Relaxed crystal structures

Ca4ZrTi3O12 (P-1), relaxed in HSE06:
{"group": "P-1", "cell": {"a": 5.519, "b": 7.723, "c": 5.41, "alpha": 89.88, "beta": 90, "gamma": 90.3}, "sites": [["Zr", "1a", 0, 0, 0], ["Ti", "1c", 0, 0.5, 0], ["Ti", "1f", 0.5, 0, 0.5], ["Ti", "1h", 0.5, 0.5, 0.5], ["Ca", "2i", 0.0464, 0.258, 0.4911], ["Ca", "2i", 0.5405, 0.2589, 0.0094], ["O", "2i", 0.4775, 0.2526, 0.5805], ["O", "2i", 0.975, 0.2598, 0.9158], ["O", "2i", 0.2153, 0.5407, 0.7143], ["O", "2i", 0.2856, 0.4579, 0.2146], ["O", "2i", 0.2079, 0.9553, 0.6893], ["O", "2i", 0.308, 0.0456, 0.2078]]}

SrZr(BO3)2 (R-3), relaxed in HSE06:
{"group": "R-3", "cell": {"a": 5.033, "c": 16.777}, "sites": [["Sr", "3a", 0, 0, 0], ["Zr", "3b", 0, 0, 0.5], ["B", "6c", 0, 0, 0.2394], ["O", "18f", 0.0373, 0.4264, 0.9074]]}

CaZrO3 (R3c), relaxed in HSE06:
{"group": "R3c", "cell": {"a": 5.641, "c": 14.356}, "sites": [["Ca", "6a", 0, 0, 0], ["Zr", "6a", 0, 0, 0.2249], ["O", "18b", 0.0763, 0.3474, 0.2943]]}
